Relaxed structures from a DFT study of interstitial H near the interface of amorphous HfO2 on amorphous SiO2

They can include metastable forms and reference structures, such as a clean host or a free molecule. Learned potentials proposed many of the starting structures, and made any amorphous part.

A periodic cell (HHf80O300Si70, charge +1), relaxed in HSE06:
451
Lattice="11 11 0 -11 11 0 0 0 24.3671" pbc="T T T"
O 7.026 14.659 0.067
Hf -3.008 7.363 0.16
Hf 3.366 10.78 0.234
Si -3.033 13.368 0.2
Si 8.03 13.383 0.183
O -3.932 14.75 0.156
Hf -7.782 10.754 0.289
O 0.776 19.623 0.398
O 1.243 14.284 0.533
O 1.14 3.305 0.559
O 0.899 8.822 0.696
Hf -6.712 7.594 0.894
Hf 4.345 7.601 0.925
O -4.019 12.271 0.938
O 7.107 12.252 0.954
O -1.677 2.832 1.091
Hf -0.426 4.683 1.145
O -1.705 13.799 1.066
Hf -0.359 15.608 1.062
O -4.814 8.014 1.226
O 6.273 8.038 1.171
O -2.228 16.842 1.231
Hf -0.223 21.209 1.172
O -9.515 11.268 1.337
O 1.73 11.348 1.317
O -1.967 19.711 1.336
O -2.039 8.686 1.436
O -2.321 5.824 1.508
Hf -3.757 10.072 1.508
Hf 7.307 10.106 1.467
Hf -0.117 10.536 1.487
O -7.661 9.255 1.889
O 3.565 9.346 1.862
O -7.097 11.852 1.913
O 4.082 11.937 1.858
O -2.027 11.146 1.978
O 9.164 11.162 1.982
Hf 2.364 13.189 2.034
Hf -8.761 13.2 2.093
O 0.586 5.993 2.268
O 0.61 16.863 2.263
O -6.757 14.305 2.428
O 3.417 6.739 2.49
O 4.171 14.408 2.526
O 3.423 17.685 2.482
Hf -5.356 12.894 2.711
Hf 5.705 12.98 2.712
Hf -3.193 15.95 2.761
O -5.242 10.748 2.928
O 5.911 10.833 2.938
O 0.083 12.263 2.938
O 0.177 20.026 2.897
O 0.156 9.19 3.046
O -3.654 13.99 2.983
O 7.446 14.009 3.022
Hf -1.709 1.907 3.107
O 0.308 1.851 3.095
Hf -1.813 12.873 3.123
O -1.296 15.164 3.135
O 1.94 3.906 3.205
O -1.147 4.167 3.245
Hf 1.605 7.699 3.218
O 7.582 9.133 3.25
Hf 1.625 18.587 3.238
Hf -3.076 4.989 3.26
O -3.497 9.152 3.344
O 1.407 14.425 3.344
Hf -1.692 8.312 3.427
Hf -1.668 19.201 3.373
Hf -7.366 10.455 3.52
Hf 3.775 10.506 3.499
O -5.052 16.345 3.545
Hf 3.823 4.97 3.589
O -5.008 5.49 3.667
Hf 4.019 16.115 3.711
O 2.58 12.07 3.883
O -8.457 12.084 3.977
O -2.777 17.481 4.059
Hf 0.429 5.052 4.282
Hf 0.283 15.957 4.268
O -2.662 6.694 4.358
O -0.095 7.141 4.409
O 2.77 8.838 4.424
O -2.885 11.593 4.362
O 8.244 11.562 4.351
O -0.134 18.066 4.416
O -8.309 8.746 4.487
O 5.33 12.734 4.615
O 2.129 16.937 4.574
O 2.176 6.082 4.658
O -5.646 12.648 4.659
Hf 6.728 10.077 4.83
Hf -4.405 10.118 4.862
Hf 1.096 12.933 4.936
Hf 1.062 1.904 5.089
O -1.025 13.298 5.128
O -1.048 2.296 5.239
O -6.398 10.171 5.231
O 4.738 10.183 5.202
O -1.734 9.106 5.339
O -7.102 14.889 5.327
O 3.769 14.867 5.304
O -1.795 19.954 5.276
O 6.161 8.17 5.376
Hf -4.447 17.214 5.429
O -3.338 4.458 5.47
O 4.517 6.296 5.53
O -4.907 8.18 5.467
O 4.452 17.265 5.567
O 1.281 3.842 5.694
Hf -4.466 6.239 5.729
O -10.752 11.128 5.747
O 0.267 11.156 5.694
O 1.131 14.849 5.789
O -0.973 16.279 5.93
O -0.788 5.312 6.012
O -3.519 15.3 5.977
Hf 4.144 8.362 6.097
Hf -1.83 11.285 6.06
Hf 9.159 11.402 6.135
Hf -1.166 7.304 6.225
Hf -6.924 8.361 6.152
Hf -6.604 13.164 6.34
Hf 4.402 13.207 6.327
Hf -1.166 18.287 6.264
H -4.177 14.711 6.427
Hf -1.886 3.655 6.594
Hf 2.772 5.167 6.567
O 2.38 12.659 6.611
Hf 2.656 16.139 6.564
O -3.734 10.651 6.697
O 7.286 10.688 6.679
O -8.599 12.614 6.681
Hf -1.628 14.516 6.745
O -3.005 17.793 6.965
O -2.947 6.8 7.073
O 0.468 8.047 7.125
O 0.454 19.038 7.141
O -2.607 12.819 7.15
O 8.328 12.889 7.183
O 2.769 9.715 7.325
Hf 0.82 10.087 7.25
Hf 0.783 21.069 7.342
O 3.173 7.015 7.429
O -8.263 9.703 7.396
O 3.091 17.994 7.415
O 4.862 11.575 7.517
O -5.1 13.879 7.542
O -6.131 11.56 7.561
O 5.855 13.912 7.568
O -1.208 10.319 7.771
O 9.753 10.324 7.791
O 3.41 3.676 7.941
O -5.957 8.722 7.907
O 5.077 8.741 7.868
O 3.377 14.704 7.927
O 0.026 3.085 7.99
O 1.273 5.503 8.001
O 1.177 16.506 8.011
O -5.163 5.791 8.068
O -0.019 14.078 8.056
O 5.753 5.751 8.173
Hf -4.24 11.98 8.236
Hf 6.722 12.017 8.234
O -2.186 4.268 8.509
Hf 1.837 13.25 8.526
Hf 1.827 2.26 8.557
O -2.155 15.257 8.576
O -10.177 11.507 8.749
O 0.866 11.486 8.693
Hf 1.68 7.408 8.77
Hf 1.671 18.403 8.803
Hf 4.021 10.321 8.92
Hf -3.257 17.024 8.851
Hf -3.2 6.055 8.963
Hf -6.977 10.327 8.971
Hf -0.161 4.655 9.247
O -1.192 6.519 9.228
Hf 5.098 15.025 9.217
O -1.236 17.536 9.23
Hf 4.899 7.356 9.32
Hf -5.916 15.025 9.264
Hf -0.186 15.69 9.348
Hf -6.093 7.364 9.364
O -7.691 12.254 9.533
O 3.323 12.274 9.493
O 0.435 19.955 9.545
O 3.183 8.488 9.637
O 0.434 8.943 9.574
O -4.906 10.442 9.585
O 6.088 10.454 9.566
O -2.573 12.138 9.646
O 8.414 12.161 9.644
O -7.816 8.46 9.679
Hf -0.922 10.82 9.739
O -4.066 7.614 9.81
O 6.943 7.591 9.775
Hf 10.035 10.873 9.769
O 3.783 16.781 9.915
O 3.766 5.795 9.954
O -5.046 13.212 10.025
O 5.965 13.223 10.014
O -4.147 4.646 10.178
O -4.128 15.624 10.178
O 1.381 3.544 10.302
O 1.391 14.54 10.291
O 1.061 6.257 10.467
O 1.042 17.255 10.498
O 9.051 9.293 10.641
Hf -3.028 13.935 10.581
Hf 7.979 13.951 10.571
O -1.931 9.279 10.658
O -1.154 3.723 10.899
Hf -0.582 7.681 10.879
O -1.153 14.7 10.949
Hf -0.614 18.718 10.875
Hf 7.035 9.343 10.972
Hf -3.94 9.36 10.999
O -7.023 14.641 11.033
O 3.995 14.636 11.001
O -0.227 0.931 11.208
O 3.901 10.581 11.243
O -0.163 11.904 11.151
O -5.875 8.332 11.297
O 5.12 8.331 11.271
O -7.102 10.574 11.277
Hf -6.821 12.665 11.409
Hf 4.197 12.66 11.384
Hf 2.591 5.086 11.473
Hf 2.611 16.052 11.473
O -2.046 6.629 11.836
Hf 0.266 2.641 11.938
Hf 0.283 13.607 11.917
O -2.003 17.653 11.892
O 7.34 10.88 12.139
Si -6.812 9.298 12.224
Si 4.179 9.303 12.19
O -3.659 10.895 12.16
O 2.387 12.893 12.35
O -8.642 12.891 12.367
O -3.173 13.444 12.438
O 7.858 13.433 12.419
O 0.374 7.803 12.567
O 0.345 18.96 12.553
O -5.574 12.55 12.907
O 5.446 12.558 12.88
O 1.008 4.375 13.018
O 3.494 5.931 13.014
O -3.725 8.199 12.953
O 7.26 8.198 12.961
O -8.06 8.694 13.045
O 2.913 8.707 12.989
Si -4.007 12.189 13.048
Si 7.01 12.181 13.024
O 1.069 15.349 12.968
O 3.515 16.884 13.022
Si -2.611 7.018 13.273
Si -2.593 18.06 13.311
O -5.769 9.727 13.42
O 5.216 9.731 13.395
O 0.332 1.952 13.824
O 0.342 12.934 13.797
Si -9.157 12.426 13.871
Si 1.863 12.438 13.852
O -9.066 10.851 13.993
O 1.959 10.866 13.97
O -3.298 5.812 14.089
Si 0.055 7.584 14.122
Si -4.805 8.655 14.137
Si 6.184 8.681 14.14
O -3.265 16.856 14.138
Si 0.059 18.638 14.099
O -1.319 15.164 14.235
O -1.552 7.75 14.258
Si 2.276 9.36 14.345
O -1.543 18.811 14.294
O -1.34 4.186 14.405
Si 4.335 6.067 14.379
O -5.599 7.289 14.385
O 5.378 7.33 14.443
Si -8.702 9.359 14.394
Si 0.269 15.583 14.412
Si 4.36 17.028 14.387
Si 0.26 4.579 14.495
O -3.552 11.911 14.572
O 7.454 11.918 14.554
O -5.909 15.645 14.586
O 5.069 15.587 14.637
O 0.442 17.168 14.599
O 0.446 6.159 14.733
O 0.93 8.682 14.901
O -8.174 13.106 14.931
O 2.812 13.155 14.915
O 0.971 19.649 14.95
Si -2.566 15.758 15.109
Si -2.629 4.812 15.186
O -3.916 9.368 15.279
O 7.097 9.399 15.265
O 3.354 9.312 15.536
O -7.625 9.347 15.593
O 3.472 6.295 15.747
Si -3.361 10.85 15.75
Si 7.754 10.854 15.707
O -3.751 14.822 15.717
O -3.779 3.819 15.781
O 0.729 14.927 15.813
O 3.561 17.328 15.781
O 0.759 3.897 15.87
Si -5.361 14.945 15.944
Si 5.602 14.875 16.002
O 9.322 10.939 16.145
O -5.994 13.487 16.241
O -1.839 10.922 16.318
O 4.941 13.419 16.307
O -2.046 5.665 16.429
Si -7.522 13.006 16.401
Si 3.38 12.991 16.416
O -1.836 16.43 16.378
O 0.257 12.49 16.84
O 0.416 1.421 16.856
O 3.039 11.511 16.937
Si 3.388 9.95 17.013
O -4.279 11.254 17.008
O -7.714 11.535 17.003
Si 0.983 2.938 17.146
Si -7.606 9.947 17.087
O 7.023 11.255 17.079
Si 0.877 13.985 17.115
Si 4.171 6.192 17.211
O -5.902 15.851 17.195
Si 4.345 17.228 17.206
O 5.057 15.765 17.257
O 2.585 2.934 17.381
O -5.383 7.219 17.363
Si 10.089 11.646 17.399
O 2.476 13.928 17.384
O 5.211 7.386 17.542
O 4.872 9.918 17.534
Si -1.017 11.708 17.48
O -6.213 9.648 17.788
Si -2.107 16.739 17.928
Si -1.997 5.761 18.031
O 2.472 9.067 17.997
O -8.662 9.17 18.025
O -3.462 17.537 18.064
O -1.749 1.784 18.22
Si -4.833 10.327 18.185
Si 6.237 10.377 18.154
O -1.889 12.859 18.245
O 3.038 6.425 18.348
O 3.298 17.641 18.359
O 0.27 3.42 18.52
O -0.653 6.515 18.506
O -3.884 9.06 18.511
O 10.399 10.523 18.527
O 0.133 14.511 18.465
O -0.891 17.627 18.465
O -3.196 6.587 18.644
Si -4.445 7.544 18.639
Si 6.418 7.505 18.606
O 6.995 9.014 18.592
O -2.176 4.3 18.668
O -0.597 10.673 18.655
O -2.306 15.39 18.782
Si -1.227 3.077 19.052
Si 2.649 7.852 19.056
Si -1.337 14.147 19.069
Si 2.618 18.945 19.059
O 6.006 11.293 19.443
O -5.027 11.225 19.491
O 1.225 18.486 19.638
O 1.273 7.661 19.819
Si -0.325 18.224 19.836
Si -0.266 7.256 19.886
O -5.183 7.267 20.046
Si 9.934 10.21 20.047
O 5.985 7.057 20.108
Si -1.096 10.224 20.133
O 3.738 8.315 20.175
O -1.1 8.615 20.179
O -1.056 19.612 20.245
O -7.468 8.455 20.31
O 8.458 10.774 20.377
O -2.58 10.769 20.458
Si 7.053 11.52 20.63
O -1.304 2.886 20.672
Si -3.998 11.494 20.686
O -1.366 13.891 20.684
O -3.827 13.085 20.794
O 7.241 13.1 20.79
O -0.523 17.135 21.027
O -0.496 6.227 21.122
Si 4.788 7.508 21.105
Si -6.332 7.618 21.111
O -0.034 21.942 21.068
O -0.109 10.867 21.251
Si -2.618 2.867 21.626
Si -2.685 13.848 21.63
O 3.993 6.246 21.731
O 3.948 17.289 21.686
O -3.186 4.325 22.01
O -4.692 10.966 22.032
O 6.351 10.96 21.958
O -3.226 15.311 22.031
O 5.442 8.486 22.247
O -5.625 8.502 22.288
Si -10.558 11.334 22.549
O 1.076 18.501 22.468
O 0.997 1.87 22.587
O 1.035 12.867 22.584
Si -0.286 17.562 22.571
Si -0.377 6.646 22.68
O 0.979 7.583 22.724
Si 0.449 11.34 22.68
O 2.611 15.118 22.735
O -5.808 15.175 22.75
O 5.203 15.222 22.656
O 2.591 4.107 22.805
Si 3.886 16.151 22.846
Si 3.881 5.123 22.91
O -9.263 10.287 22.907
Si -4.928 9.757 23.039
Si 6.151 9.754 22.968
O 1.758 10.306 23.01
O 8.581 13.071 23.045
Si -4.314 4.613 23.147
O -1.642 7.491 23.146
O -2.524 13.049 23.052
O -1.527 18.439 23.056
Si -4.325 15.627 23.181
Si 1.619 19.657 23.418
Si 1.927 2.817 23.537
Si 2.011 13.812 23.48
O -4.253 17.172 23.537
O -4.243 6.134 23.587
Si 1.604 8.722 23.637
O -0.136 16.34 23.627
O -0.271 5.392 23.705
O 7.535 9.389 23.735
O 10.415 10.968 23.709
O -7.821 8.616 23.831
O -3.567 9.362 23.831
O 3.211 8.622 23.879
O -0.495 11.093 23.934
O 3.147 12.842 24.114
O 5.309 10.323 24.24
O -7.986 12.813 24.208
O 3.931 5.915 24.309
O -5.83 10.307 24.282
O 3.909 16.92 24.261
Hf -2.953 18.419 24.36

A periodic cell (HHf80O300Si70, net moment 1 μB), relaxed in HSE06:
451
Lattice="11 11 0 -11 11 0 0 0 24.3671" pbc="T T T"
O 7.021 14.679 0.047
O -3.987 14.673 0.068
Hf -2.966 18.342 0.123
Hf -2.995 7.357 0.156
Hf -7.747 10.762 0.244
Hf 3.37 10.779 0.21
Si -3.041 13.352 0.175
Si 8.004 13.388 0.17
O 0.757 19.672 0.427
O 1.203 14.27 0.547
O 1.183 3.289 0.567
O 0.863 8.783 0.644
Hf -6.704 7.597 0.889
Hf 4.34 7.589 0.909
O -4.007 12.247 0.934
O 7.065 12.267 0.931
O -1.717 13.781 1.043
O -1.687 2.826 1.064
Hf -0.442 15.619 1.105
Hf -0.419 4.652 1.152
O -4.801 8.008 1.218
O 6.258 8.032 1.196
Hf -0.222 21.282 1.205
O -9.462 11.274 1.265
O 1.723 11.282 1.299
O -2.03 8.689 1.429
Hf -0.123 10.485 1.443
O -2.254 16.824 1.42
O -1.955 19.724 1.364
O -2.304 5.823 1.496
Hf -3.753 10.084 1.498
Hf 7.285 10.105 1.457
O 3.557 9.323 1.834
O 4.044 11.935 1.841
O -7.643 9.255 1.874
O -7.073 11.864 1.882
O -2.002 11.133 1.974
O 9.092 11.155 1.953
Hf 2.294 13.146 2.032
Hf -8.793 13.128 2.089
O 0.627 5.908 2.294
O 0.637 16.857 2.261
O 3.394 6.726 2.463
O -6.849 14.337 2.505
O 4.17 14.403 2.522
O 3.437 17.687 2.476
Hf -5.368 12.949 2.708
Hf 5.678 12.983 2.697
O -5.22 10.8 2.944
O 5.866 10.839 2.922
O 0.146 12.331 2.86
O 0.234 20.118 2.908
O 0.23 1.609 3.009
O 0.164 9.161 3.023
O -3.639 13.993 2.974
O 7.407 14.031 2.971
Hf -1.726 1.906 3.087
Hf -1.779 12.875 3.081
O -1.169 4.148 3.231
Hf -3.092 4.983 3.237
Hf 1.601 7.656 3.225
O -1.171 15.073 3.161
Hf -3.109 15.972 3.171
Hf 1.637 18.622 3.211
O -3.502 9.159 3.327
O 7.572 9.188 3.271
O 1.664 3.594 3.417
Hf -1.697 8.314 3.425
O 1.515 14.44 3.404
Hf -1.633 19.336 3.394
Hf -7.332 10.446 3.501
Hf 3.748 10.478 3.472
O -5.098 16.45 3.498
Hf 3.928 5.063 3.654
O -5.02 5.498 3.656
Hf 4.006 16.096 3.7
O -8.448 12.033 3.95
O 2.581 12.04 3.884
Hf 0.343 15.992 4.25
Hf 0.392 5.025 4.333
O -2.677 6.696 4.342
O -2.854 11.595 4.348
O 8.218 11.618 4.339
O -2.636 17.715 4.271
O -0.114 7.131 4.409
O 2.767 8.804 4.415
O -0.076 18.126 4.38
O -8.271 8.745 4.473
O 2.161 6.044 4.618
O 5.374 12.75 4.628
O 2.169 16.949 4.588
O -5.593 12.746 4.674
Hf 6.681 10.144 4.825
Hf -4.376 10.133 4.859
Hf 1.136 12.947 4.943
Hf 1.112 2.017 5.002
O -0.977 13.238 5.121
O -1.01 2.356 5.204
O -6.369 10.192 5.222
O 4.685 10.225 5.199
O 3.887 3.904 5.344
O -1.743 9.113 5.332
O 3.774 14.871 5.324
O -1.716 20.112 5.299
O 6.136 8.241 5.37
H -3.906 14.507 5.446
O -3.296 15.257 5.446
Hf -4.413 17.276 5.435
O -3.346 4.454 5.452
O 4.473 6.336 5.49
O -4.892 8.196 5.458
O 4.473 17.269 5.585
Hf -4.457 6.251 5.699
O 0.303 11.141 5.668
O -10.721 11.198 5.699
O 1.269 3.906 5.824
O 1.1 14.851 5.825
O -0.922 16.318 5.904
O -0.818 5.329 6.037
Hf -1.802 11.322 6.044
Hf -6.908 8.369 6.139
Hf 4.155 8.381 6.102
Hf 9.195 11.398 6.083
Hf -1.171 7.324 6.234
Hf -1.213 18.316 6.181
Hf 4.438 13.212 6.328
Hf -6.578 13.204 6.362
Hf -1.905 3.653 6.59
Hf 2.774 5.182 6.583
O -8.589 12.658 6.639
O 2.407 12.669 6.617
Hf 2.67 16.152 6.575
O -3.707 10.688 6.693
O 7.298 10.701 6.671
Hf -1.475 14.52 6.713
O -2.997 17.742 6.991
O -2.956 6.807 7.072
O 0.474 8.058 7.13
O -2.58 12.88 7.114
O 0.407 19.052 7.128
Hf 0.842 10.096 7.234
O 8.357 12.879 7.162
Hf 0.797 21.094 7.242
O 2.786 9.724 7.336
O -8.254 9.705 7.364
O 3.086 18.009 7.412
O 3.191 7.031 7.454
O -6.117 11.567 7.545
O 4.883 11.584 7.528
O -5.087 13.889 7.583
O 5.883 13.916 7.582
O -1.185 10.34 7.755
O 9.788 10.36 7.767
O -5.951 8.731 7.9
O 5.092 8.754 7.885
O 3.39 14.717 7.944
O 0.014 3.078 8.032
O 3.425 3.693 7.951
O 1.276 5.527 8.028
O 1.176 16.519 8.018
O -5.17 5.791 8.097
O 0.014 14.061 8.083
Hf -4.221 12.011 8.215
Hf 6.76 12.008 8.226
O -5.234 16.749 8.202
Hf 1.826 2.265 8.52
O -2.192 4.272 8.507
Hf 1.874 13.25 8.535
O -2.106 15.315 8.464
O -10.122 11.481 8.7
O 0.896 11.484 8.691
Hf 1.692 7.424 8.786
Hf 1.644 18.435 8.781
Hf -6.979 10.343 8.948
Hf 4.043 10.328 8.928
Hf -3.238 17.018 8.887
Hf -3.208 6.055 8.964
O -1.202 6.527 9.234
Hf 5.113 15.03 9.233
Hf -0.16 4.664 9.251
Hf 4.909 7.364 9.324
Hf -5.891 15.016 9.257
O -1.241 17.529 9.317
Hf -6.101 7.374 9.359
Hf -0.176 15.709 9.355
O -7.679 12.275 9.52
O 3.347 12.283 9.507
O 0.431 8.954 9.587
O -4.907 10.456 9.574
O 6.112 10.458 9.571
O -2.565 12.13 9.628
O 8.433 12.151 9.64
O 0.421 19.961 9.576
O -7.827 8.474 9.66
O 3.193 8.506 9.655
Hf -0.898 10.809 9.726
Hf 10.088 10.848 9.739
O -4.071 7.618 9.813
O 6.951 7.599 9.79
O 3.798 16.786 9.933
O 3.764 5.814 9.963
O 5.975 13.223 10.036
O -5.033 13.203 10.057
O -4.13 4.641 10.193
O -4.075 15.592 10.174
O 1.394 3.563 10.304
O 1.403 14.556 10.301
O 1.059 6.278 10.483
O 1.058 17.274 10.5
O -1.936 9.286 10.648
Hf -3.033 13.888 10.616
Hf 7.992 13.937 10.571
O 9.066 9.306 10.66
O -1.151 3.733 10.904
Hf -0.588 7.684 10.883
O -1.161 14.687 10.924
Hf -0.604 18.725 10.914
Hf -3.946 9.373 10.979
Hf 7.051 9.352 10.976
O 4.002 14.643 11.015
O -7.006 14.65 11.033
O -0.172 11.914 11.142
O -0.179 0.949 11.152
O -5.882 8.346 11.292
O 5.134 8.34 11.284
O -7.111 10.583 11.273
O 3.921 10.594 11.254
Hf -6.821 12.673 11.402
Hf 4.223 12.671 11.395
Hf 2.598 5.091 11.461
Hf 2.616 16.066 11.468
O -2.046 6.634 11.846
Hf 0.277 2.652 11.922
Hf 0.292 13.614 11.905
O -1.993 17.663 11.942
Si -6.817 9.311 12.219
Si 4.185 9.309 12.195
O -3.671 10.897 12.165
O 7.329 10.878 12.164
O 2.39 12.892 12.345
O -8.635 12.899 12.374
O 7.88 13.423 12.425
O -3.178 13.435 12.476
O 0.358 7.827 12.576
O 0.361 18.953 12.593
O -5.59 12.549 12.918
O 5.457 12.579 12.905
O 1.001 4.379 13.021
O 3.492 5.929 13.018
O -3.734 8.204 12.951
O 7.263 8.209 12.987
O -8.058 8.699 13.047
O 2.909 8.711 12.98
Si 7.018 12.187 13.041
O 1.049 15.358 12.969
O 3.5 16.89 13.034
Si -4.028 12.179 13.065
Si -2.619 7.027 13.278
O -5.776 9.734 13.42
O 5.204 9.736 13.416
Si -2.59 18.079 13.353
O 0.323 1.951 13.808
Si 1.86 12.437 13.842
O 0.341 12.937 13.786
Si -9.17 12.418 13.863
O -9.11 10.838 13.971
O 1.946 10.865 13.968
O -3.309 5.82 14.091
Si 0.043 7.592 14.128
Si -4.815 8.657 14.133
Si 0.062 18.633 14.135
Si 6.174 8.685 14.154
O -1.335 15.161 14.245
O -3.265 16.877 14.184
O -1.564 7.757 14.27
Si 2.27 9.358 14.338
O -1.537 18.831 14.335
O -1.351 4.192 14.413
Si 4.331 6.066 14.38
O -5.61 7.294 14.389
Si -8.707 9.362 14.393
Si 0.256 15.575 14.415
Si 4.349 17.034 14.393
Si 0.25 4.583 14.491
O 5.37 7.33 14.45
O -3.579 11.9 14.59
O 7.459 11.923 14.574
O -5.91 15.644 14.592
O 5.059 15.592 14.643
O 0.426 17.157 14.632
O 0.432 6.163 14.734
O 0.928 8.682 14.908
O -8.188 13.066 14.945
O 2.81 13.148 14.91
O 0.99 19.633 14.983
Si -2.569 15.759 15.132
Si -2.64 4.822 15.187
O -3.929 9.358 15.285
O 7.081 9.403 15.286
O 3.351 9.31 15.526
O -7.625 9.384 15.588
O 3.464 6.288 15.749
Si 7.748 10.853 15.724
O -3.758 14.822 15.733
O -3.787 3.826 15.785
Si -3.37 10.836 15.759
O 0.723 14.906 15.808
O 3.553 17.333 15.79
O 0.751 3.898 15.866
Si -5.369 14.94 15.95
Si 5.593 14.875 16.002
O 9.32 10.923 16.155
O -6.003 13.48 16.24
O -1.841 10.909 16.306
O 4.94 13.415 16.3
O -2.062 5.68 16.429
Si -7.53 12.995 16.412
Si 3.379 12.985 16.409
O -1.826 16.413 16.403
O 0.414 1.419 16.847
O 0.259 12.471 16.838
O 3.044 11.506 16.933
Si 3.388 9.944 17.004
O -4.273 11.237 17.029
O -7.716 11.538 17.05
Si 0.976 2.938 17.139
Si -7.613 9.947 17.096
O 7.023 11.255 17.099
Si 0.875 13.969 17.11
Si 4.163 6.185 17.211
O -5.918 15.839 17.202
Si 4.332 17.219 17.216
O 5.039 15.754 17.262
O 2.578 2.94 17.377
O -5.391 7.201 17.379
Si 10.094 11.637 17.398
O 2.474 13.918 17.379
O 5.211 7.374 17.531
O 4.872 9.906 17.523
Si -1.02 11.691 17.471
O -6.217 9.631 17.785
Si -2.005 5.757 18.032
O 2.463 9.066 17.984
O -8.669 9.154 18.023
Si -2.106 16.726 17.95
O -3.468 17.516 18.071
O -1.751 1.775 18.212
Si -4.842 10.308 18.198
Si 6.231 10.362 18.16
O -1.889 12.845 18.233
O 3.034 6.427 18.349
O 3.283 17.628 18.367
O 0.263 3.414 18.517
O -0.659 6.506 18.508
O -3.898 9.04 18.531
O 10.42 10.523 18.53
O 0.132 14.496 18.459
O -0.9 17.62 18.497
O -2.184 4.288 18.648
Si 6.413 7.491 18.602
O 6.995 8.998 18.583
O -0.61 10.648 18.641
O -3.204 6.571 18.663
Si -4.456 7.524 18.657
O -2.306 15.372 18.795
Si -1.235 3.069 19.044
Si 2.643 7.857 19.05
Si -1.336 14.128 19.066
Si 2.606 18.935 19.067
O -5.043 11.207 19.502
O 5.984 11.256 19.462
O 1.218 18.479 19.662
O 1.266 7.662 19.809
Si -0.269 7.243 19.89
Si -0.335 18.224 19.868
Si 9.938 10.217 20.048
O 5.968 7.05 20.099
O -5.198 7.238 20.059
Si -1.104 10.209 20.124
O 3.736 8.336 20.158
O -1.108 8.6 20.183
O -7.469 8.454 20.306
O 8.457 10.778 20.345
O -1.054 19.622 20.257
O -2.589 10.75 20.448
Si 7.048 11.501 20.632
O -1.325 2.88 20.662
Si -4.001 11.483 20.686
O -1.356 13.861 20.676
O -3.822 13.072 20.782
O 7.22 13.085 20.776
O -0.493 6.205 21.118
Si 4.774 7.516 21.094
Si -6.347 7.609 21.119
O 10.953 10.959 21.075
O -0.557 17.152 21.065
O -0.11 10.865 21.226
Si -2.643 2.862 21.61
Si -2.677 13.832 21.623
O 3.949 6.267 21.702
O 3.913 17.291 21.692
O -3.212 4.323 21.978
O 6.39 10.93 21.974
O -4.691 10.957 22.036
O -3.218 15.3 21.999
O 5.437 8.475 22.24
O -5.63 8.495 22.287
O 1.027 18.505 22.516
O 0.993 1.883 22.584
Si -10.561 11.347 22.556
O 1.007 12.868 22.579
O 5.186 15.232 22.644
Si -0.34 17.568 22.619
Si -0.358 6.623 22.679
O 0.997 7.562 22.687
Si 0.441 11.335 22.661
O -5.816 15.205 22.666
O 2.584 4.114 22.783
O 2.585 15.12 22.753
Si 3.871 5.134 22.875
O -9.272 10.288 22.895
Si 3.863 16.149 22.852
Si -4.908 9.738 23.035
Si 6.172 9.719 22.979
O 1.751 10.299 22.982
O -2.505 13.02 23.032
O 8.552 13.071 23.029
Si -4.326 4.625 23.126
O -1.62 7.468 23.148
Si -4.33 15.611 23.144
O -1.579 18.427 23.127
Si 1.591 19.67 23.443
Si 1.952 2.813 23.522
Si 1.97 13.815 23.495
O -4.239 6.148 23.56
Si 1.604 8.711 23.604
O -4.236 17.143 23.551
O -0.244 5.375 23.711
O 10.417 11.003 23.724
O -0.197 16.33 23.654
O -7.838 8.617 23.827
O -3.541 9.349 23.814
O 7.532 9.337 23.768
O 3.207 8.62 23.857
O -0.509 11.065 23.905
O -7.938 12.798 24.129
O 3.109 12.83 24.102
O 5.313 10.307 24.234
O 3.928 5.913 24.277
O -5.794 10.276 24.295
O 3.91 16.921 24.262
